Relaxed point defects in FeNiSc3Li3O8 (C2)

Each is one defect in a periodic cell, named by the atoms that it adds and removes. Nearby atoms may have rearranged, and its site needn't be the most stable one. Unless it was free, the lattice is the bulk crystal's, which may come from another functional.

One Ni vacancy (Fe8Li24Ni7O64Sc24, net moment 4 μB), relaxed in r2SCAN+U:
127
Lattice="5.9607 8.9042 -0.0251 0 -17.8084 0 0.196 0 -11.9155" pbc="T T T"
Fe 3.278 -4.396 -11.92
O 3.19 -2.185 -11.916
Ni 3.174 -0.003 -11.925
O 3.161 2.168 -11.914
Sc 1.665 -11.203 -10.479
O 1.667 -8.981 -10.484
O 4.67 -8.845 -10.475
Sc 4.674 -6.657 -10.491
O 1.66 -0.154 -10.483
O 4.671 0.119 -10.472
Sc 4.625 2.25 -10.452
O 4.665 4.344 -10.511
Li 1.669 -15.418 -10.441
Li 4.648 -11.09 -10.43
Li 1.689 -6.643 -10.429
O 4.544 -4.614 -10.379
O 1.61 -4.366 -10.431
Sc 1.707 -2.283 -10.442
Li 4.67 -2.176 -10.441
O 1.726 -13.231 -10.308
O 0.167 -15.445 -8.958
Sc 0.151 -13.34 -9.016
O 3.142 -10.977 -8.962
Sc 3.145 -8.893 -8.963
O 3.137 -6.812 -8.952
Li 3.159 -4.617 -8.953
O 6.101 -2.324 -8.982
O 3.14 -2.067 -8.957
O 3.143 2.104 -8.952
Li 3.103 -13.367 -8.919
Li 0.163 -9.012 -8.931
O 0.147 -6.532 -8.938
Sc 0.16 -4.438 -8.93
O 0.16 -2.34 -8.934
Li 0.167 -0.086 -8.935
Sc 3.141 0.019 -8.945
Li 1.591 -11.042 -7.464
O 1.656 -8.828 -7.496
Li 4.579 -6.568 -7.474
O 4.638 -4.367 -7.489
Li 1.593 -2.114 -7.451
O 1.656 0.089 -7.496
Li 4.574 2.323 -7.462
O 4.626 4.544 -7.494
Sc 1.595 -15.594 -7.43
O 1.615 -13.482 -7.402
O 4.607 -9.029 -7.436
Sc 1.601 -6.722 -7.426
O 1.622 -4.59 -7.414
Sc 4.586 -2.278 -7.442
O 4.603 -0.127 -7.437
Sc 4.581 6.65 -7.437
Fe 0.098 -17.75 -5.958
O 0.098 -15.556 -5.958
Ni 0.098 -13.366 -5.958
Fe 3.069 -13.301 -5.966
O 0.098 -11.17 -5.958
O 3.081 -11.083 -5.967
Fe 0.098 -8.866 -5.958
Ni 3.078 -8.914 -5.97
O 3.076 -6.748 -5.969
O 0.098 -6.648 -5.958
Ni 0.098 -4.465 -5.958
Fe 3.088 -4.397 -5.975
O 0.098 -2.281 -5.958
O 3.075 -2.179 -5.974
Ni 3.078 -0.009 -5.97
O 3.08 2.156 -5.972
Li 1.577 -15.472 -4.467
O 1.518 -13.272 -4.452
Sc 1.57 -11.183 -4.498
Li 4.563 -11.019 -4.489
O 1.553 -9.031 -4.503
Sc 4.561 -6.69 -4.51
Li 1.583 -6.58 -4.479
O 4.542 -4.578 -4.538
Sc 1.576 -2.255 -4.504
Li 4.565 -2.138 -4.476
O 1.549 -0.125 -4.505
Sc 4.555 2.182 -4.515
O 4.534 4.314 -4.527
O 4.5 -8.815 -4.445
O 1.53 -4.36 -4.446
O 4.501 0.076 -4.445
O 0.055 -11.229 -2.959
O 3.017 -10.971 -2.984
Sc 3.015 -8.886 -2.996
O 3.013 -6.8 -2.989
O 0.049 -6.532 -2.978
O 5.989 -6.541 -2.982
Li 3.053 -4.462 -3.021
O 3.015 -2.073 -2.979
Li 5.993 -0.108 -3.01
Sc 3.012 0.011 -2.978
O 3.019 2.092 -2.988
Li 2.998 4.287 -2.988
Sc 5.997 4.466 -3.011
O 5.996 6.565 -3.006
Li 5.989 8.819 -3.006
Sc 6.005 -4.436 -2.924
O 1.612 -13.518 -1.562
O 4.43 -4.326 -1.632
Sc 4.449 -11.187 -1.499
Li 1.486 -11.081 -1.5
O 4.496 -9.058 -1.457
O 1.486 -8.786 -1.469
Sc 1.531 -6.655 -1.489
Li 4.488 -6.515 -1.499
Sc 4.491 -2.299 -1.462
Li 1.508 -2.185 -1.511
O 4.489 -0.077 -1.456
O 1.486 0.059 -1.466
Li 4.468 2.261 -1.512
O 4.547 4.539 -1.51
Sc 1.482 -15.561 -1.45
O 1.491 -4.56 -1.429
O 0 -15.867 0
Fe 2.879 -13.3 -0.021
O 2.966 -11.089 -0.024
O 0 -10.845 0
Fe 0 -8.879 0
Ni 2.982 -8.907 -0.015
O 0 -6.775 0
O 2.995 -6.736 -0.027
Ni 0 -4.47 0
O 0 -2.147 0
Fe 0 -0.021 0
